Relaxed structures from a DFT study of the etch step F2(g) → F (on a further Si and a further Si) + F (on a further Si), with the surface's Si-Si and Si-Si parted (the first reaction of F2 near the Si-O back bond of (*O)(*Si)(*SiH)SiH; O inserted in one of its back bonds) on Si(100)-(2×1), with one H on each dimer atom

They can include metastable forms, forms that only their symmetry keeps from distorting, and reference structures, such as a clean host or a free molecule. Many lattices were held, and may come from another functional. Learned potentials proposed many of the starting structures, and made any amorphous part.

A slab (2 F, 24 H, 1 O and 56 Si atoms), relaxed in r2SCAN+rVV10 with the first 32 atoms held:
83
Lattice="10.8715 0 0 0 10.8715 0 0 0 25" pbc="T T F"
H 0.806 0.806 6.005
H 6.239 0.804 6
H 1.912 1.912 6.005
H 7.35 1.914 6
H 3.524 3.524 6.005
H 8.957 3.522 6
H 4.63 4.63 6.005
H 10.068 4.632 6
H 0.804 6.239 6
H 6.242 6.242 6.005
H 7.348 7.348 6.005
H 1.914 7.35 6
H 3.522 8.957 6
H 8.959 8.959 6.005
H 4.632 10.068 6
H 10.066 10.066 6.005
Si 0 0 6.928
Si 5.436 0 6.928
Si 2.718 2.718 6.928
Si 8.154 2.718 6.928
Si 0 5.436 6.928
Si 5.436 5.436 6.928
Si 2.718 8.154 6.928
Si 8.154 8.154 6.928
Si 4.077 1.359 8.287
Si 9.513 1.359 8.287
Si 1.359 4.077 8.287
Si 6.795 4.077 8.287
Si 4.077 6.795 8.287
Si 9.513 6.795 8.287
Si 1.359 9.513 8.287
Si 6.795 9.513 8.287
Si 8.13 0.017 9.647
Si 5.433 2.703 9.648
Si 10.858 2.739 9.639
Si 8.181 5.407 9.626
Si 2.698 5.454 9.633
Si 0.02 8.133 9.636
Si 5.41 8.186 9.641
Si 2.738 10.862 9.66
Si 1.369 1.393 10.948
Si 4.033 4.067 10.942
Si 6.79 6.776 10.887
Si 9.531 9.515 10.932
Si 6.768 1.349 11.062
Si 9.505 4.068 11.058
Si 1.379 6.809 11.054
Si 4.085 9.517 11.095
Si 0.038 0 12.244
Si 5.429 5.432 12.198
Si 8.125 8.133 12.225
Si 2.702 2.736 12.342
Si 8.161 2.672 12.434
Si 0.049 5.4 12.424
Si 5.434 0.014 12.513
Si 2.707 8.166 12.482
Si 6.714 4.109 13.633
Si 9.722 7.067 13.55
Si 9.533 1.207 13.686
Si 4.171 6.728 13.677
Si 6.885 9.414 13.736
Si 1.425 9.724 13.737
Si 3.98 1.415 13.795
Si 1.245 3.893 13.828
Si 5.866 7.693 14.949
Si 10.515 8.789 14.907
Si 8.67 10.32 14.943
Si 2.124 0.678 15.013
Si 5.022 3.181 14.961
F 8.882 6.257 14.969
Si 10.684 2.6 15.115
O 2.002 4.714 15.052
Si 7.228 5.748 15.195
Si 3.586 5.085 15.25
F 9.461 3.7 15.434
H 2.651 0.079 16.29
H 5.586 2.764 16.28
H 5.405 8.112 16.304
H 10.814 8.214 16.251
H 8.312 10.714 16.336
H 0.145 2.268 16.52
H 7.326 5.294 16.601
H 3.758 5.613 16.633
